Relaxed structures from a DFT study of the recoil ejection of Re from the surface of bare Re(0001)

They can include metastable forms, forms that only their symmetry keeps from distorting, and reference structures, such as a clean host or a free molecule. Many lattices were held, and may come from another functional. Learned potentials proposed many of the starting structures, and made any amorphous part.

A slab (60 Re atoms), relaxed in r2SCAN with the first 24 atoms held:
60
Lattice="9.5315 0 0 -4.7658 8.2545 0 0 0 22.9" pbc="T T F"
Re 3.177 0 2
Re 7.943 0 2
Re 0.794 1.376 2
Re 5.56 1.376 2
Re -1.589 2.752 2
Re 3.177 2.752 2
Re 0.794 4.127 2
Re 5.56 4.127 2
Re -1.589 5.503 2
Re 3.177 5.503 2
Re -3.972 6.879 2
Re 0.794 6.879 2
Re 1.589 0 4.226
Re 6.354 0 4.226
Re -0.794 1.376 4.226
Re 3.971 1.376 4.226
Re 1.589 2.752 4.226
Re 6.354 2.752 4.226
Re -0.794 4.127 4.226
Re 3.971 4.127 4.226
Re -3.177 5.503 4.226
Re 1.589 5.503 4.226
Re -0.794 6.879 4.226
Re 3.971 6.879 4.226
Re 3.178 0.001 6.451
Re 7.944 0.001 6.451
Re 0.795 1.377 6.451
Re 5.561 1.377 6.451
Re -1.588 2.753 6.451
Re 3.178 2.753 6.451
Re 0.795 4.128 6.451
Re 5.561 4.128 6.451
Re -1.588 5.504 6.451
Re 3.178 5.504 6.451
Re -3.971 6.88 6.451
Re 0.795 6.88 6.451
Re 1.589 0.001 8.745
Re 6.355 0.001 8.745
Re -0.794 1.377 8.745
Re 3.972 1.377 8.745
Re 1.589 2.752 8.745
Re 6.355 2.752 8.745
Re -0.794 4.128 8.745
Re 3.972 4.128 8.745
Re -3.177 5.504 8.745
Re 1.589 5.504 8.745
Re -0.794 6.88 8.745
Re 3.972 6.88 8.745
Re 3.177 0 10.851
Re 7.943 0 10.851
Re 0.794 1.376 10.851
Re 5.56 1.376 10.851
Re -1.589 2.752 10.851
Re 3.177 2.752 10.851
Re 0.794 4.127 10.851
Re 5.56 4.127 10.851
Re -1.588 5.503 10.851
Re 3.177 5.503 10.851
Re -3.971 6.879 10.851
Re 0.794 6.879 10.851
